Relaxed structures: Li2Ag2Sn2Sb3As

Biaxial strain was applied to Li2Ag2Sn2Sb3As in the (100) plane. Positive strain is tensile. Indices refer to the conventional cell of the ordered crystal (Fmm2). On the tetragonal axes of the simpler crystal in which As and Sb aren't told apart, (100) is of the type {100}. The atoms and the rest of the lattice relaxed, so that the only stress is the imposed one.

Li2Ag2Sn2Sb3As (Fmm2), -0.8% biaxial strain in the (100) plane, relaxed in PBE (VASP):
{"group": "Fmm2", "cell": {"a": 9.329, "b": 9.343, "c": 12.382}, "sites": [["Ag", "8d", 0.2345, 0, 0.245], ["As", "4a", 0, 0, 0.1285], ["Li", "8d", 0.2427, 0, 0.0035], ["Sb", "4a", 0, 0, 0.644], ["Sb", "8b", 0.25, 0.25, 0.3613], ["Sn", "8c", 0, 0.2448, 0.0039]]}

Li2Ag2Sn2Sb3As (Fmm2), -1.6% biaxial strain in the (100) plane, relaxed in PBE (VASP):
{"group": "Fmm2", "cell": {"a": 9.268, "b": 9.4, "c": 12.282}, "sites": [["Ag", "8c", 0, 0.2345, 0.2566], ["As", "4a", 0, 0, 0.3705], ["Li", "8c", 0, 0.2428, 0.4957], ["Sb", "4a", 0, 0, 0.8547], ["Sb", "8b", 0.25, 0.25, 0.1383], ["Sn", "8d", 0.2448, 0, 0.4968]]}

Li2Ag2Sn2Sb3As (Fmm2), -2.4% biaxial strain in the (100) plane, relaxed in PBE (VASP):
{"group": "Fmm2", "cell": {"a": 9.193, "b": 9.475, "c": 12.182}, "sites": [["Ag", "8c", 0, 0.2348, 0.2582], ["As", "4a", 0, 0, 0.3693], ["Li", "8c", 0, 0.2427, 0.4951], ["Sb", "4a", 0, 0, 0.8534], ["Sb", "8b", 0.25, 0.25, 0.1379], ["Sn", "8d", 0.2449, 0, 0.4975]]}

Li2Ag2Sn2Sb3As (Fmm2), -2.4% biaxial strain in the (100) plane, other dimensions held, relaxed in PBE (VASP):
{"group": "Fmm2", "cell": {"a": 9.193, "b": 9.257, "c": 12.182}, "sites": [["Ag", "8c", 0, 0.2339, 0.256], ["As", "4a", 0, 0, 0.3708], ["Li", "8c", 0, 0.2434, 0.4962], ["Sb", "4a", 0, 0, 0.854], ["Sb", "8b", 0.25, 0.25, 0.139], ["Sn", "8d", 0.2452, 0, 0.4963]]}
